Relaxed crystal structures

NaLiSiS3 (Cc), relaxed in r2SCAN:
{"group": "Cc", "cell": {"a": 12.247, "b": 7.16, "c": 5.922, "beta": 90.38}, "sites": [["Li", "4a", 0.164, 0.3523, 0.985], ["Na", "4a", 0.8377, 0.3373, 0.9321], ["Si", "4a", 0.0034, 0.1596, 0.4745], ["S", "4a", 0.1349, 0.3252, 0.3838], ["S", "4a", 0.8494, 0.2703, 0.4104], ["S", "4a", 0.0252, 0.1229, 0.8425]]}

Sr2SiSeS3 (P21), relaxed in r2SCAN:
{"group": "P2_1", "cell": {"a": 6.628, "b": 6.962, "c": 8.301, "beta": 108.24}, "sites": [["Sr", "2a", 0.7129, 0.238, 0.547], ["Sr", "2a", 0.2186, 0.7339, 0.9271], ["Si", "2a", 0.2721, 0.282, 0.7016], ["S", "2a", 0.0742, 0.3037, 0.8596], ["S", "2a", 0.1048, 0.3079, 0.4395], ["S", "2a", 0.5051, 0.5023, 0.7669], ["Se", "2a", 0.4724, 0.0099, 0.7601]]}

Sr7CaSi4S16 (P1), relaxed in r2SCAN:
{"group": "P1", "cell": {"a": 13.168, "b": 6.704, "c": 8.176, "alpha": 90.07, "beta": 108.16, "gamma": 89.92}, "sites": [["Ca", "1a", 0.358, 0.233, 0.55], ["Sr", "1a", 0.8557, 0.2495, 0.551], ["Sr", "1a", 0.1387, 0.7451, 0.4528], ["Sr", "1a", 0.6401, 0.7491, 0.4533], ["Sr", "1a", 0.1157, 0.7416, 0.9343], ["Sr", "1a", 0.6085, 0.7467, 0.9308], ["Sr", "1a", 0.3827, 0.2454, 0.0724], ["Sr", "1a", 0.8844, 0.246, 0.0705], ["Si", "1a", 0.1376, 0.2688, 0.7002], ["Si", "1a", 0.6327, 0.2715, 0.7017], ["Si", "1a", 0.3605, 0.772, 0.3067], ["Si", "1a", 0.858, 0.7692, 0.298], ["S", "1a", 0.0417, 0.285, 0.8673], ["S", "1a", 0.5305, 0.286, 0.8574], ["S", "1a", 0.4546, 0.7845, 0.1376], ["S", "1a", 0.9556, 0.782, 0.1339], ["S", "1a", 0.0505, 0.2891, 0.4354], ["S", "1a", 0.5458, 0.2976, 0.4374], ["S", "1a", 0.4459, 0.8098, 0.5702], ["S", "1a", 0.941, 0.7884, 0.5654], ["S", "1a", 0.2516, 0.5026, 0.7628], ["S", "1a", 0.7465, 0.5064, 0.7678], ["S", "1a", 0.2465, 1.0075, 0.2421], ["S", "1a", 0.7458, 1.0073, 0.2346], ["S", "1a", 0.2367, 0.0125, 0.7544], ["S", "1a", 0.7326, 0.0159, 0.7576], ["S", "1a", 0.2653, 0.51, 0.2598], ["S", "1a", 0.7589, 0.5126, 0.2428]]}

Sr3CaSi2S8 (P1), relaxed in r2SCAN:
{"group": "P1", "cell": {"a": 6.565, "b": 6.703, "c": 8.111, "alpha": 90.12, "beta": 108.06, "gamma": 89.84}, "sites": [["Ca", "1a", 0.721, 0.233, 0.55], ["Sr", "1a", 0.2806, 0.7449, 0.4508], ["Sr", "1a", 0.2305, 0.7412, 0.9318], ["Sr", "1a", 0.7691, 0.2441, 0.0693], ["Si", "1a", 0.272, 0.2694, 0.6965], ["Si", "1a", 0.723, 0.7706, 0.3042], ["S", "1a", 0.0718, 0.2857, 0.8581], ["S", "1a", 0.9104, 0.782, 0.1323], ["S", "1a", 0.0899, 0.2964, 0.4328], ["S", "1a", 0.8935, 0.8077, 0.5702], ["S", "1a", 0.5031, 0.5012, 0.7608], ["S", "1a", 0.4952, 0.0073, 0.24], ["S", "1a", 0.4731, 0.0143, 0.7509], ["S", "1a", 0.5318, 0.5087, 0.2572]]}

Na2ZnSiS4 (Pc), relaxed in PBEsol:
{"group": "Pn", "cell": {"a": 9.056, "b": 6.272, "c": 6.191, "beta": 89.73}, "sites": [["Si", "2a", 0, 0.8108, 0], ["Na", "2a", 0.4947, 0.8003, 0.9602], ["Zn", "2a", 0.2488, 0.3018, 0.9969], ["Na", "2a", 0.7538, 0.2894, 0.9661], ["S", "2a", 0.9751, 0.768, 0.3409], ["S", "2a", 0.529, 0.8614, 0.414], ["S", "2a", 0.294, 0.2851, 0.3665], ["S", "2a", 0.7001, 0.3422, 0.4035]]}

Na2MgSiS4 (Pmn21), relaxed in PBEsol:
{"group": "Pmn2_1", "cell": {"a": 7.563, "b": 7.665, "c": 6.505}, "sites": [["Si", "2a", 0, 0.8373, 0], ["Mg", "2a", 0.5, 0.869, -0.0063], ["Na", "4b", 0.2411, 0.337, 0.9897], ["S", "2a", 0, 0.8516, 0.3253], ["S", "2a", 0.5, 0.9092, 0.3698], ["S", "4b", 0.2689, 0.3088, 0.4113]]}

Na2MgSiS4 (Pc), relaxed in r2SCAN:
{"group": "Pn", "cell": {"a": 8.878, "b": 6.657, "c": 6.412, "beta": 89.97}, "sites": [["Si", "2a", 0, 0.8135, 0], ["Na", "2a", 0.4966, 0.8229, 0.9728], ["Mg", "2a", 0.2474, 0.3086, 0.9943], ["Na", "2a", 0.7554, 0.3071, 0.9806], ["S", "2a", 0.9831, 0.7856, 0.3302], ["S", "2a", 0.5201, 0.8786, 0.4099], ["S", "2a", 0.2958, 0.2986, 0.3715], ["S", "2a", 0.7003, 0.3372, 0.4027]]}

Na2MgSiS4 (I-4), relaxed in r2SCAN:
{"group": "I-4", "cell": {"a": 6.362, "c": 9.139}, "sites": [["Si", "2a", 0, 0, 0], ["Na", "2b", 0, 0, 0.5], ["Mg", "2c", 0, 0.5, 0.25], ["Na", "2d", 0, 0.5, 0.75], ["S", "8g", 0.1833, 0.2177, 0.1234]]}

Na2MgSiS4 (C2), relaxed in r2SCAN:
{"group": "I2", "cell": {"a": 6.451, "b": 8.753, "c": 6.438, "beta": 94.25}, "sites": [["Si", "2a", 0, 0, 0], ["Na", "2a", 0, 0.4562, 0], ["Mg", "2b", 0.5, 0.2404, 0], ["Na", "2b", 0.5, 0.7183, 0], ["S", "4c", 0.2204, 0.1327, 0.1852], ["S", "4c", 0.8193, 0.8788, 0.211]]}
